Relaxed structures: I4/mmm HfH2(101) on Pnma CaSnO3(010)

10 cells of HfH2(101) on 3 of CaSnO3(010), with [10-1] along [001]; the film is strained by −0.2% and −1.2% in the plane and +0.9% along its normal. The learned potential PET-MAD placed the film on the substrate, for up to three pairs of terminations. DFT then relaxed up to 6 Å on each side of the interface, with the rest of the substrate held and the rest of the film rigid, and the same atoms of each slab alone.

The interface (30 Ca, 80 H, 40 Hf, 90 O and 30 Sn atoms), relaxed in r2SCAN+rVV10:
270
Lattice="5.5101 0 0 0 17.0483 0 0 0 43.2" pbc="T T F"
O 3.226 2.615 6.652
O 5.038 5.455 6.653
O 3.226 8.298 6.652
O 5.038 11.138 6.653
O 3.226 13.981 6.652
O 5.038 16.821 6.653
Ca 2.883 0.353 6.841
Ca 5.385 3.196 6.842
Ca 2.883 6.036 6.841
Ca 5.385 8.879 6.842
Ca 2.883 11.719 6.841
Ca 5.385 14.562 6.842
O 1.038 1.751 8.217
O 1.718 4.591 8.218
O 1.038 7.433 8.217
O 1.718 10.274 8.218
O 1.038 13.116 8.217
O 1.718 15.957 8.218
Sn 0.018 0.011 8.61
Sn 2.738 2.852 8.609
Sn 0.018 5.694 8.61
Sn 2.738 8.534 8.609
Sn 0.018 11.377 8.61
Sn 2.738 14.217 8.609
O 3.804 1.102 9.03
O 4.463 3.944 9.03
O 3.804 6.785 9.03
O 4.463 9.626 9.03
O 3.804 12.468 9.03
O 4.463 15.309 9.03
O 0.571 0.222 10.584
Ca 5.439 2.531 10.597
O 2.184 3.063 10.584
Ca 2.826 5.372 10.598
O 0.571 5.904 10.584
Ca 5.439 8.214 10.597
O 2.184 8.746 10.584
Ca 2.826 11.055 10.598
O 0.571 11.587 10.584
Ca 5.439 13.897 10.597
O 2.184 14.428 10.584
Ca 2.826 16.738 10.598
O 3.842 1.141 12.126
O 4.423 3.982 12.126
O 3.842 6.824 12.126
O 4.423 9.665 12.126
O 3.842 12.507 12.126
O 4.423 15.348 12.126
Sn 0 0 12.552
Sn 2.755 2.841 12.552
Sn 0 5.683 12.552
Sn 2.755 8.524 12.552
Sn 0 11.366 12.552
Sn 2.755 14.207 12.552
O 1.087 1.7 12.977
O 1.668 4.542 12.977
O 1.087 7.383 12.977
O 1.668 10.224 12.977
O 1.087 13.066 12.977
O 1.668 15.907 12.977
Ca 2.678 0.306 14.523
O 3.325 2.624 14.523
Ca 0.077 3.147 14.523
O 4.94 5.465 14.523
Ca 2.678 5.989 14.523
O 3.325 8.307 14.523
Ca 0.077 8.83 14.523
O 4.94 11.148 14.523
Ca 2.678 11.672 14.523
O 3.325 13.989 14.523
Ca 0.077 14.513 14.523
O 4.94 16.831 14.523
O 1.087 1.7 16.069
O 1.668 4.542 16.069
O 1.087 7.383 16.069
O 1.668 10.224 16.069
O 1.087 13.066 16.069
O 1.668 15.907 16.069
Sn 0 0 16.495
Sn 2.755 2.841 16.495
Sn 0 5.683 16.495
Sn 2.755 8.524 16.495
Sn 0 11.366 16.495
Sn 2.755 14.207 16.495
O 3.842 1.141 16.92
O 4.423 3.982 16.92
O 3.842 6.824 16.92
O 4.423 9.665 16.92
O 3.842 12.507 16.92
O 4.423 15.348 16.92
O 0.57 0.218 18.466
Ca 5.433 2.535 18.466
O 2.185 3.059 18.466
Ca 2.832 5.377 18.466
O 0.57 5.9 18.466
Ca 5.433 8.218 18.466
O 2.185 8.742 18.466
Ca 2.832 11.059 18.466
O 0.57 11.583 18.466
Ca 5.433 13.901 18.466
O 2.185 14.424 18.466
Ca 2.832 16.742 18.466
O 3.86 12.549 19.909
O 4.398 9.648 19.953
O 4.431 15.364 20.006
O 3.816 1.121 20.085
O 4.442 3.968 20.066
O 3.833 6.818 20.091
Sn 5.509 0.004 20.44
Sn 2.742 8.544 20.438
Sn 5.469 11.35 20.371
Sn 2.774 14.2 20.41
Sn 2.764 2.86 20.502
Sn 0.008 5.685 20.477
O 1.634 10.234 20.748
O 1.694 4.562 20.849
O 1.084 7.396 20.808
O 1.113 13.041 20.791
O 1.07 1.708 20.853
O 1.652 15.897 20.852
Ca 2.684 0.342 22.326
Ca 0.019 8.745 22.328
O 4.797 11.2 22.252
Ca 2.552 11.623 22.28
Ca 0.129 14.445 22.257
Ca 0.074 3.207 22.438
Ca 2.739 6.025 22.393
O 3.38 13.945 22.372
O 3.365 2.605 22.547
O 4.967 5.528 22.501
O 3.273 8.521 22.457
O 4.859 16.686 22.469
O 1.176 1.562 23.699
O 1.307 7.286 23.744
O 1.291 10.207 23.666
O 1.635 4.48 23.764
O 1.19 13.001 23.793
O 1.637 15.804 23.822
Sn 5.327 11.514 24.236
Sn 0.153 0.011 24.288
Sn 2.492 8.749 24.424
Sn 2.767 14.186 24.359
Sn 0.227 5.739 24.527
Sn 2.595 2.887 24.602
O 4.293 7.32 24.728
O 4.453 4.08 25.058
O 4.155 0.922 25.206
O 5.447 9.589 26.223
O 0.017 15.962 26.19
O 0.007 12.748 26.422
H 1.971 11.098 26.484
H 3.369 5.932 26.629
Hf 4.412 7.774 26.604
H 1.706 14.395 26.63
H 1.001 0.926 26.769
H 0.974 4.198 26.81
H 3.365 16.058 26.807
H 0.87 7.593 26.874
H 3.632 2.494 26.998
H 3.422 12.726 26.981
Hf 4.51 4.289 27.076
Hf 4.488 0.741 27.207
H 3.515 9.395 27.29
Hf 4.524 14.4 27.262
Hf 1.647 9.36 27.406
Hf 4.562 11.06 27.414
Hf 1.793 2.544 27.551
Hf 1.647 5.96 27.588
Hf 1.66 12.724 27.64
Hf 1.628 16.093 27.565
H 5.348 2.516 28.093
H 2.679 4.277 28.143
H 5.225 5.977 28.101
H 2.634 0.773 28.174
H 2.623 7.652 28.156
H 2.663 11.056 28.331
H 2.661 14.458 28.313
H 5.205 16.166 28.322
H 5.348 9.423 28.377
H 5.219 12.795 28.44
H 4.388 0.845 29.489
H 4.385 4.246 29.464
H 4.377 7.702 29.529
H 1.666 9.364 29.533
H 4.413 11.056 29.532
H 4.392 14.474 29.512
H 1.633 2.555 29.57
H 1.602 5.958 29.55
H 1.635 12.76 29.633
H 1.626 16.168 29.563
Hf 2.53 0.848 30.238
Hf 5.243 2.553 30.202
Hf 2.521 4.26 30.226
Hf 5.196 5.97 30.175
Hf 2.515 7.662 30.219
Hf 5.223 16.195 30.237
Hf 5.274 9.348 30.262
Hf 2.554 11.042 30.287
Hf 5.24 12.779 30.285
Hf 2.54 14.48 30.286
H 0.59 0.852 30.939
H 3.347 2.551 30.945
H 0.58 4.264 30.928
H 3.325 5.962 30.947
H 0.585 7.636 30.94
H 3.359 9.345 30.953
H 0.611 11.071 30.963
H 3.335 12.77 30.98
H 0.593 14.495 30.956
H 3.334 16.197 30.961
H 2.296 0.841 32.303
H 5.051 2.546 32.303
H 2.296 4.251 32.303
H 5.051 5.955 32.303
H 2.296 7.66 32.303
H 5.051 9.365 32.303
H 2.296 11.07 32.303
H 5.051 12.775 32.303
H 2.296 14.48 32.303
H 5.051 16.184 32.303
Hf 0.387 0.841 32.985
Hf 3.142 2.546 32.985
Hf 0.387 4.251 32.985
Hf 3.142 5.956 32.985
Hf 0.387 7.661 32.985
Hf 3.142 9.365 32.985
Hf 0.387 11.07 32.985
Hf 3.142 12.775 32.985
Hf 0.387 14.48 32.985
Hf 3.142 16.185 32.985
H 3.992 0.843 33.736
H 1.237 2.548 33.736
H 3.992 4.253 33.736
H 1.237 5.958 33.736
H 3.992 7.663 33.736
H 1.237 9.367 33.736
H 3.992 11.072 33.736
H 1.237 12.777 33.736
H 3.992 14.482 33.736
H 1.237 16.187 33.736
H 0.159 0.84 35.055
H 2.914 2.545 35.055
H 0.159 4.25 35.055
H 2.914 5.955 35.055
H 0.159 7.659 35.055
H 2.914 9.364 35.055
H 0.159 11.069 35.055
H 2.914 12.774 35.055
H 0.159 14.479 35.055
H 2.914 16.183 35.055
Hf 3.745 0.838 35.76
Hf 0.99 2.543 35.76
Hf 3.745 4.248 35.76
Hf 0.99 5.952 35.76
Hf 3.745 7.657 35.76
Hf 0.99 9.362 35.76
Hf 3.745 11.067 35.76
Hf 0.99 12.772 35.76
Hf 3.745 14.477 35.76
Hf 0.99 16.181 35.76
H 1.87 0.843 36.578
H 4.625 2.547 36.578
H 1.87 4.252 36.578
H 4.625 5.957 36.578
H 1.87 7.662 36.578
H 4.625 9.367 36.578
H 1.87 11.072 36.578
H 4.625 12.776 36.578
H 1.87 14.481 36.578
H 4.625 16.186 36.578

The strained slab of I4/mmm HfH2(101) alone (80 H and 40 Hf atoms), relaxed in r2SCAN+rVV10:
120
Lattice="5.5101 0 0 0 17.0483 0 0 0 23.04" pbc="T T F"
H 1.23 0.846 6.578
H 3.985 2.551 6.578
H 1.23 4.256 6.578
H 3.985 5.96 6.578
H 1.23 7.665 6.578
H 3.985 9.37 6.578
H 1.23 11.075 6.578
H 3.985 12.78 6.578
H 1.23 14.485 6.578
H 3.985 16.189 6.578
Hf 4.877 0.846 7.449
Hf 2.122 2.551 7.449
Hf 4.877 4.256 7.449
Hf 2.122 5.96 7.449
Hf 4.877 7.665 7.449
Hf 2.122 9.37 7.449
Hf 4.877 11.075 7.449
Hf 2.122 12.78 7.449
Hf 4.877 14.485 7.449
Hf 2.122 16.19 7.449
H 2.946 0.846 8.085
H 0.191 2.551 8.085
H 2.946 4.256 8.085
H 0.191 5.96 8.085
H 2.946 7.665 8.085
H 0.192 9.37 8.085
H 2.947 11.075 8.085
H 0.192 12.78 8.085
H 2.946 14.485 8.085
H 0.191 16.19 8.085
H 4.585 0.847 9.42
H 1.83 2.551 9.42
H 4.585 4.256 9.42
H 1.83 5.961 9.42
H 4.585 7.666 9.42
H 1.83 9.37 9.42
H 4.585 11.075 9.42
H 1.83 12.78 9.42
H 4.585 14.485 9.42
H 1.83 16.19 9.42
Hf 2.642 0.847 10.161
Hf 5.397 2.551 10.161
Hf 2.642 4.256 10.161
Hf 5.397 5.961 10.161
Hf 2.642 7.666 10.161
Hf 5.397 9.371 10.161
Hf 2.642 11.076 10.161
Hf 5.397 12.78 10.161
Hf 2.642 14.485 10.161
Hf 5.397 16.19 10.161
H 0.719 0.847 10.851
H 3.474 2.551 10.851
H 0.719 4.256 10.851
H 3.474 5.961 10.851
H 0.719 7.666 10.851
H 3.474 9.371 10.851
H 0.719 11.076 10.851
H 3.474 12.78 10.851
H 0.719 14.485 10.851
H 3.474 16.19 10.851
H 2.331 0.847 12.192
H 5.087 2.551 12.192
H 2.331 4.256 12.192
H 5.087 5.961 12.192
H 2.331 7.666 12.192
H 5.087 9.371 12.192
H 2.331 11.076 12.192
H 5.087 12.78 12.192
H 2.331 14.485 12.192
H 5.087 16.19 12.192
Hf 0.422 0.847 12.875
Hf 3.177 2.552 12.875
Hf 0.422 4.257 12.875
Hf 3.177 5.962 12.875
Hf 0.422 7.666 12.875
Hf 3.177 9.371 12.875
Hf 0.422 11.076 12.875
Hf 3.177 12.781 12.875
Hf 0.422 14.486 12.875
Hf 3.177 16.19 12.875
H 4.027 0.849 13.625
H 1.272 2.554 13.625
H 4.027 4.259 13.625
H 1.272 5.963 13.625
H 4.027 7.668 13.625
H 1.272 9.373 13.625
H 4.027 11.078 13.625
H 1.272 12.783 13.625
H 4.027 14.488 13.625
H 1.272 16.192 13.625
H 0.194 0.846 14.944
H 2.949 2.55 14.944
H 0.194 4.255 14.944
H 2.949 5.96 14.944
H 0.194 7.665 14.944
H 2.949 9.37 14.944
H 0.194 11.075 14.944
H 2.949 12.78 14.944
H 0.194 14.484 14.944
H 2.949 16.189 14.944
Hf 3.781 0.844 15.649
Hf 1.026 2.549 15.649
Hf 3.781 4.253 15.649
Hf 1.026 5.958 15.649
Hf 3.781 7.663 15.649
Hf 1.026 9.368 15.649
Hf 3.781 11.073 15.649
Hf 1.026 12.777 15.649
Hf 3.781 14.482 15.649
Hf 1.026 16.187 15.649
H 1.905 0.848 16.467
H 4.66 2.553 16.467
H 1.905 4.258 16.467
H 4.66 5.963 16.467
H 1.905 7.668 16.467
H 4.66 9.373 16.467
H 1.905 11.077 16.467
H 4.66 12.782 16.467
H 1.905 14.487 16.467
H 4.66 16.192 16.467

The interface (30 Ca, 80 H, 40 Hf, 90 O and 30 Sn atoms), relaxed in r2SCAN+rVV10:
270
Lattice="5.5101 0 0 0 17.0483 0 0 0 43.2" pbc="T T F"
O 3.768 1.106 6.73
O 4.495 3.949 6.729
O 3.768 6.789 6.73
O 4.495 9.632 6.729
O 3.768 12.472 6.73
O 4.495 15.314 6.729
Sn 5.419 0.029 7.141
Sn 2.847 2.872 7.14
Sn 5.419 5.712 7.141
Sn 2.847 8.554 7.14
Sn 5.419 11.395 7.141
Sn 2.847 14.237 7.14
O 1.173 1.613 7.479
O 1.582 4.454 7.48
O 1.173 7.296 7.479
O 1.582 10.136 7.48
O 1.173 12.978 7.479
O 1.582 15.819 7.48
Ca 2.654 0.288 9.012
Ca 0.101 3.129 9.012
Ca 2.654 5.971 9.012
Ca 0.101 8.812 9.012
Ca 2.654 11.653 9.012
Ca 0.101 14.495 9.012
O 3.332 2.624 9.094
O 4.933 5.465 9.095
O 3.332 8.307 9.094
O 4.933 11.148 9.095
O 3.332 13.99 9.094
O 4.933 16.831 9.095
O 1.091 1.69 10.598
O 1.663 4.531 10.599
O 1.091 7.373 10.598
O 1.663 10.214 10.599
O 1.091 13.055 10.598
O 1.663 15.896 10.599
Sn 2.755 2.835 11.053
Sn 0 5.676 11.053
Sn 2.755 8.518 11.053
Sn 0 11.359 11.053
Sn 2.755 14.201 11.053
Sn 0 17.042 11.053
O 3.842 1.141 11.476
O 4.423 3.982 11.476
O 3.842 6.824 11.476
O 4.423 9.665 11.476
O 3.842 12.507 11.476
O 4.423 15.348 11.476
O 0.57 0.218 13.022
Ca 5.433 2.535 13.022
O 2.185 3.059 13.022
Ca 2.832 5.377 13.022
O 0.57 5.9 13.022
Ca 5.433 8.218 13.022
O 2.185 8.742 13.022
Ca 2.832 11.059 13.022
O 0.57 11.583 13.022
Ca 5.433 13.901 13.022
O 2.185 14.424 13.022
Ca 2.832 16.742 13.022
O 3.842 1.141 14.568
O 4.423 3.982 14.568
O 3.842 6.824 14.568
O 4.423 9.665 14.568
O 3.842 12.507 14.568
O 4.423 15.348 14.568
Sn 0 0 14.994
Sn 2.755 2.841 14.994
Sn 0 5.683 14.994
Sn 2.755 8.524 14.994
Sn 0 11.366 14.994
Sn 2.755 14.207 14.994
O 1.087 1.7 15.419
O 1.668 4.542 15.419
O 1.087 7.383 15.419
O 1.668 10.224 15.419
O 1.087 13.066 15.419
O 1.668 15.907 15.419
Ca 2.678 0.306 16.965
O 3.325 2.624 16.965
Ca 0.077 3.147 16.965
O 4.94 5.465 16.965
Ca 2.678 5.989 16.965
O 3.325 8.307 16.965
Ca 0.077 8.83 16.965
O 4.94 11.148 16.965
Ca 2.678 11.672 16.965
O 3.325 13.989 16.965
Ca 0.077 14.513 16.965
O 4.94 16.831 16.965
O 1.087 1.7 18.511
O 1.668 4.542 18.511
O 1.087 7.383 18.511
O 1.668 10.224 18.511
O 1.087 13.066 18.511
O 1.668 15.907 18.511
Sn 0 0 18.936
Sn 2.755 2.841 18.936
Sn 0 5.683 18.936
Sn 2.755 8.524 18.936
Sn 0 11.366 18.936
Sn 2.755 14.207 18.936
O 3.842 1.141 19.362
O 4.423 3.982 19.362
O 3.842 6.824 19.362
O 4.423 9.665 19.362
O 3.842 12.507 19.362
O 4.423 15.348 19.362
Ca 5.465 13.86 20.843
Ca 5.448 2.564 20.86
O 2.243 2.935 20.95
Ca 2.814 5.335 20.851
O 0.575 5.918 20.86
Ca 5.456 8.27 20.908
Ca 2.828 11.081 20.858
O 0.525 11.454 20.938
O 2.191 14.45 20.855
Ca 2.818 16.797 20.904
O 0.52 0.289 20.954
O 2.245 8.807 20.962
O 4.401 3.983 22.525
O 3.801 6.789 22.462
O 3.882 12.504 22.517
O 4.493 15.31 22.462
O 3.891 1.126 22.825
Sn 0.012 5.703 22.794
O 4.398 9.655 22.819
Sn 2.768 14.23 22.783
Sn 2.723 2.824 22.985
Sn 2.694 8.494 22.977
Sn 0.055 11.35 22.964
O 1.182 13.037 23.038
Sn 0.088 17.018 22.964
O 1.592 4.512 23.076
O 0.986 7.436 23.102
O 1.8 15.972 23.072
O 1.165 1.63 23.563
O 1.607 10.158 23.559
Ca 2.923 5.705 24.462
Ca 5.404 14.222 24.461
Ca 2.842 11.789 24.627
Ca 5.452 3.252 24.655
Ca 5.386 8.476 24.724
Ca 2.922 16.977 24.707
O 5.242 5.643 24.894
O 2.989 14.172 24.874
O 3.14 3.405 25
O 3.114 7.929 24.977
O 5.157 11.956 24.979
O 5.205 16.425 24.967
H 1.947 5.677 26.47
H 1.885 12.293 26.625
H 4.652 14.201 26.62
H 1.919 16.123 26.617
H 4.564 0.878 26.715
H 1.859 2.007 26.67
H 1.813 9.299 26.658
H 4.572 10.438 26.736
H 4.764 3.798 26.778
H 4.759 7.567 26.764
Hf 5.497 5.682 27.021
Hf 2.649 14.205 27.016
Hf 2.774 3.882 27.123
Hf 2.771 7.455 27.141
Hf 5.416 12.373 27.088
Hf 5.449 16.004 27.103
Hf 2.875 0.544 27.741
Hf 0.189 2.291 27.717
Hf 2.832 10.789 27.697
Hf 0.182 9.047 27.758
H 3.585 5.673 27.921
H 3.58 12.597 28.035
H 0.765 14.195 27.959
H 3.604 15.777 28.042
H 0.877 0.471 28.126
H 3.67 2.34 28.127
H 0.929 4.101 28.072
H 0.929 7.237 28.076
H 3.654 9.012 28.13
H 0.855 10.877 28.133
H 2.581 4.016 29.346
H 5.349 5.67 29.309
H 2.573 7.327 29.349
H 5.285 12.533 29.347
H 2.555 14.194 29.301
H 5.285 15.854 29.349
H 2.46 0.502 29.631
H 5.231 2.319 29.615
H 2.467 10.844 29.597
H 5.219 9.036 29.65
Hf 0.676 4.009 30.147
Hf 3.471 5.673 30.065
Hf 3.396 12.536 30.127
Hf 0.672 14.195 30.051
Hf 3.394 15.85 30.138
Hf 0.502 0.519 30.158
Hf 3.284 2.305 30.162
Hf 0.668 7.332 30.157
Hf 3.27 9.045 30.156
Hf 0.518 10.83 30.175
H 4.23 3.973 30.823
H 1.549 5.671 30.793
H 4.221 7.377 30.827
H 1.452 12.506 30.822
H 4.271 14.192 30.792
H 1.445 15.89 30.823
H 4.127 0.561 30.874
H 1.385 2.245 30.878
H 1.38 9.096 30.883
H 4.131 10.782 30.868
H 0.32 0.557 32.179
H 3.075 2.261 32.179
H 0.32 3.966 32.179
H 3.075 5.671 32.179
H 0.32 7.376 32.179
H 3.075 9.081 32.179
H 0.32 10.785 32.179
H 3.075 12.49 32.179
H 0.32 14.195 32.179
H 3.075 15.9 32.179
Hf 3.921 0.557 32.862
Hf 1.166 2.262 32.862
Hf 3.921 3.967 32.862
Hf 1.166 5.671 32.862
Hf 3.921 7.376 32.862
Hf 1.166 9.081 32.862
Hf 3.921 10.786 32.862
Hf 1.166 12.491 32.862
Hf 3.921 14.195 32.862
Hf 1.166 15.9 32.862
H 2.015 0.559 33.612
H 4.77 2.264 33.612
H 2.015 3.969 33.612
H 4.77 5.673 33.612
H 2.015 7.378 33.612
H 4.77 9.083 33.612
H 2.015 10.788 33.612
H 4.77 12.493 33.612
H 2.015 14.198 33.612
H 4.77 15.902 33.612
H 3.692 0.556 34.932
H 0.937 2.26 34.932
H 3.692 3.965 34.932
H 0.937 5.67 34.932
H 3.692 7.375 34.932
H 0.937 9.08 34.932
H 3.692 10.785 34.932
H 0.937 12.489 34.932
H 3.692 14.194 34.932
H 0.937 15.899 34.932
Hf 1.769 0.554 35.636
Hf 4.524 2.259 35.636
Hf 1.769 3.963 35.636
Hf 4.524 5.668 35.636
Hf 1.769 7.373 35.636
Hf 4.524 9.078 35.636
Hf 1.769 10.783 35.636
Hf 4.524 12.488 35.636
Hf 1.769 14.192 35.636
Hf 4.524 15.897 35.636
H 5.403 0.558 36.455
H 2.648 2.263 36.455
H 5.403 3.968 36.455
H 2.648 5.673 36.455
H 5.403 7.378 36.455
H 2.648 9.082 36.455
H 5.403 10.787 36.455
H 2.648 12.492 36.455
H 5.403 14.197 36.455
H 2.648 15.902 36.455
